Relaxed structures from a DFT study of the reaction Si3H8(g) + H* → Si2H5* + SiH4(g) (exchange with a surface group; the molecule's Si atom gives one of its own H atoms to the leaving group, and takes the surface's) at a surface Si atom at a step's edge on H-covered Si(001)-2×1 with unrebonded SB steps

They can include metastable forms and reference structures, such as a clean host or a free molecule. Learned potentials proposed many of the starting structures, and made any amorphous part.

A slab (H104Si206), relaxed in r2SCAN+rVV10 with the first 128 atoms held:
310
Lattice="15.3748 0 0 0 30.7495 0 0 0 27.5" pbc="T T F"
H 1.922 0.789 6
H 5.766 0.789 6
H 9.609 0.789 6
H 13.453 0.789 6
H 1.922 3.055 6
H 5.766 3.055 6
H 9.609 3.055 6
H 13.453 3.055 6
H 1.922 4.633 6
H 5.766 4.633 6
H 9.609 4.633 6
H 13.453 4.633 6
H 1.922 6.899 6
H 5.766 6.899 6
H 9.609 6.899 6
H 13.453 6.899 6
H 1.922 8.476 6
H 5.766 8.476 6
H 9.609 8.476 6
H 13.453 8.476 6
H 1.922 10.742 6
H 5.766 10.742 6
H 9.609 10.742 6
H 13.453 10.742 6
H 1.922 12.32 6
H 5.766 12.32 6
H 9.609 12.32 6
H 13.453 12.32 6
H 1.922 14.586 6
H 5.766 14.586 6
H 9.609 14.586 6
H 13.453 14.586 6
H 1.922 16.164 6
H 5.766 16.164 6
H 9.609 16.164 6
H 13.453 16.164 6
H 1.922 18.43 6
H 5.766 18.43 6
H 9.609 18.43 6
H 13.453 18.43 6
H 1.922 20.007 6
H 5.766 20.007 6
H 9.609 20.007 6
H 13.453 20.007 6
H 1.922 22.273 6
H 5.766 22.273 6
H 9.609 22.273 6
H 13.453 22.273 6
H 1.922 23.851 6
H 5.766 23.851 6
H 9.609 23.851 6
H 13.453 23.851 6
H 1.922 26.117 6
H 5.766 26.117 6
H 9.609 26.117 6
H 13.453 26.117 6
H 1.922 27.695 6
H 5.766 27.695 6
H 9.609 27.695 6
H 13.453 27.695 6
H 1.922 29.961 6
H 5.766 29.961 6
H 9.609 29.961 6
H 13.453 29.961 6
Si 1.922 1.922 6.968
Si 5.766 1.922 6.968
Si 9.609 1.922 6.968
Si 13.453 1.922 6.968
Si 1.922 5.766 6.968
Si 5.766 5.766 6.968
Si 9.609 5.766 6.968
Si 13.453 5.766 6.968
Si 1.922 9.609 6.968
Si 5.766 9.609 6.968
Si 9.609 9.609 6.968
Si 13.453 9.609 6.968
Si 1.922 13.453 6.968
Si 5.766 13.453 6.968
Si 9.609 13.453 6.968
Si 13.453 13.453 6.968
Si 1.922 17.297 6.968
Si 5.766 17.297 6.968
Si 9.609 17.297 6.968
Si 13.453 17.297 6.968
Si 1.922 21.14 6.968
Si 5.766 21.14 6.968
Si 9.609 21.14 6.968
Si 13.453 21.14 6.968
Si 1.922 24.984 6.968
Si 5.766 24.984 6.968
Si 9.609 24.984 6.968
Si 13.453 24.984 6.968
Si 1.922 28.828 6.968
Si 5.766 28.828 6.968
Si 9.609 28.828 6.968
Si 13.453 28.828 6.968
Si 0 1.922 8.327
Si 3.844 1.922 8.327
Si 7.687 1.922 8.327
Si 11.531 1.922 8.327
Si 0 5.766 8.327
Si 3.844 5.766 8.327
Si 7.687 5.766 8.327
Si 11.531 5.766 8.327
Si 0 9.609 8.327
Si 3.844 9.609 8.327
Si 7.687 9.609 8.327
Si 11.531 9.609 8.327
Si 0 13.453 8.327
Si 3.844 13.453 8.327
Si 7.687 13.453 8.327
Si 11.531 13.453 8.327
Si 0 17.297 8.327
Si 3.844 17.297 8.327
Si 7.687 17.297 8.327
Si 11.531 17.297 8.327
Si 0 21.14 8.327
Si 3.844 21.14 8.327
Si 7.687 21.14 8.327
Si 11.531 21.14 8.327
Si 0 24.984 8.327
Si 3.844 24.984 8.327
Si 7.687 24.984 8.327
Si 11.531 24.984 8.327
Si 0 28.828 8.327
Si 3.844 28.828 8.327
Si 7.687 28.828 8.327
Si 11.531 28.828 8.327
Si 0 0.002 9.624
Si 3.844 0.001 9.624
Si 7.688 0.001 9.624
Si 11.532 0.001 9.624
Si 0.003 7.686 9.625
Si 3.845 7.686 9.623
Si 7.689 7.685 9.624
Si 11.537 7.685 9.621
Si 0.002 3.843 9.744
Si 3.839 3.84 9.739
Si 7.689 3.841 9.742
Si 11.537 3.84 9.739
Si 3.868 11.513 9.724
Si 7.669 11.513 9.722
Si 11.542 11.514 9.722
Si 15.358 11.514 9.718
Si 3.858 15.373 9.685
Si 7.667 15.37 9.691
Si 11.54 15.368 9.694
Si 15.351 15.371 9.687
Si 3.876 19.221 9.68
Si 7.652 19.22 9.68
Si 11.568 19.221 9.677
Si 15.341 19.22 9.68
Si 3.864 23.066 9.686
Si 7.667 23.066 9.685
Si 11.553 23.066 9.685
Si 15.356 23.066 9.686
Si 3.861 26.924 9.714
Si 7.67 26.924 9.713
Si 11.549 26.924 9.713
Si 15.358 26.924 9.713
Si 1.922 0.02 10.932
Si 5.766 0.003 10.932
Si 9.61 0.016 10.931
Si 13.453 0.006 10.932
Si 1.925 7.667 10.933
Si 5.766 7.677 10.932
Si 9.616 7.654 10.924
Si 13.456 7.68 10.933
Si 9.612 19.226 10.944
Si 1.918 15.328 10.996
Si 9.599 15.31 11.018
Si 1.921 19.222 10.951
Si 1.922 23.111 10.994
Si 9.61 23.113 10.991
Si 9.61 26.995 11.049
Si 5.76 3.83 11.137
Si 9.618 3.826 11.138
Si 13.456 3.841 11.15
Si 1.925 11.444 11.057
Si 9.602 11.435 11.071
Si 13.45 11.518 11.144
Si 5.759 15.394 11.095
Si 13.447 15.387 11.1
Si 5.762 19.228 11.121
Si 13.454 19.225 11.12
Si 5.765 23.056 11.098
Si 13.454 23.055 11.098
Si 5.765 26.92 11.139
Si 13.454 26.921 11.138
Si 1.922 26.994 11.051
Si 1.922 3.842 11.152
Si 5.774 11.518 11.165
Si 1.919 13.385 12.34
Si 1.92 17.291 12.265
Si 9.614 17.297 12.256
Si 1.922 21.153 12.267
Si 9.611 21.156 12.264
Si 1.923 25.056 12.333
Si 9.611 25.058 12.33
Si 1.922 1.83 12.416
Si 5.765 1.821 12.409
Si 9.611 1.825 12.414
Si 13.454 1.825 12.411
Si 5.756 5.84 12.39
Si 9.627 5.83 12.392
Si 1.924 5.854 12.415
Si 13.457 5.859 12.409
Si 1.929 9.485 12.404
Si 5.778 9.487 12.426
Si 9.613 9.464 12.402
Si 13.455 9.5 12.411
Si 9.59 13.359 12.384
Si 1.922 28.949 12.399
Si 5.766 28.933 12.408
Si 9.61 28.947 12.4
Si 13.454 28.935 12.407
Si 5.762 13.505 12.507
Si 13.445 13.483 12.498
Si 5.76 17.307 12.515
Si 13.454 17.304 12.514
Si 13.454 21.148 12.519
Si 5.765 21.151 12.521
Si 5.766 24.96 12.495
Si 13.455 24.959 12.494
Si 0 1.21 13.629
Si 3.845 1.209 13.628
Si 7.687 1.211 13.626
Si 11.533 1.208 13.628
Si 7.693 6.402 13.588
Si 0.002 6.475 13.628
Si 3.849 6.466 13.627
Si 11.534 6.464 13.625
Si 7.702 8.792 13.605
Si 0.004 8.886 13.625
Si 3.849 8.878 13.631
Si 11.534 8.876 13.627
Si 0.001 29.548 13.624
Si 3.843 29.547 13.624
Si 7.688 29.548 13.623
Si 11.531 29.547 13.624
Si 7.8 17.364 13.737
Si 0.064 13.485 13.769
Si 3.768 13.494 13.78
Si 7.731 13.545 13.821
Si 11.46 13.487 13.79
Si 0.107 17.307 13.756
Si 3.729 17.307 13.759
Si 11.424 17.319 13.751
Si 0.111 21.145 13.76
Si 3.732 21.145 13.761
Si 7.799 21.171 13.757
Si 11.421 21.153 13.758
Si 0.072 24.961 13.768
Si 3.773 24.961 13.768
Si 7.76 24.977 13.765
Si 11.462 24.966 13.765
H 0.08 12.271 14.646
H 0.088 26.179 14.637
H 3.755 26.18 14.638
H 7.777 26.205 14.622
H 11.444 26.187 14.631
H 3.756 12.279 14.655
H 11.466 12.287 14.684
H 3.849 1.738 15.024
H 7.685 1.74 15.022
H 11.534 1.738 15.024
H 15.372 1.738 15.025
H 0 5.945 15.024
H 3.855 5.931 15.021
H 7.69 5.884 14.989
H 11.532 5.929 15.019
H 7.746 9.192 15.034
H 0.01 9.414 15.021
H 3.837 9.403 15.029
H 11.52 9.403 15.023
Si 0.703 15.397 14.992
Si 3.112 15.404 14.999
Si 10.822 15.417 14.99
Si 8.417 15.481 14.966
Si 0.716 19.224 14.978
Si 3.123 19.226 14.979
Si 10.814 19.236 14.976
Si 8.408 19.261 14.975
Si 0.716 23.054 14.996
Si 3.127 23.055 14.996
Si 8.406 23.076 14.995
Si 10.816 23.063 14.994
H 0.008 29.018 15.019
H 3.835 29.017 15.019
H 7.695 29.021 15.02
H 11.524 29.017 15.019
H 6.331 11.057 15.149
Si 7.388 12.017 15.566
H 8.624 11.267 15.922
H 0.166 15.418 16.384
H 3.629 15.438 16.397
H 11.344 15.443 16.388
H 7.887 15.507 16.361
H 0.178 19.222 16.37
H 3.66 19.222 16.372
H 7.865 19.239 16.366
H 11.353 19.23 16.368
H 0.179 23.035 16.388
H 3.663 23.035 16.389
H 7.868 23.046 16.387
H 11.354 23.041 16.387
H 5.568 14.119 17.12
Si 6.564 13.08 17.484
H 5.894 12.061 18.335
H 7.653 13.711 18.272
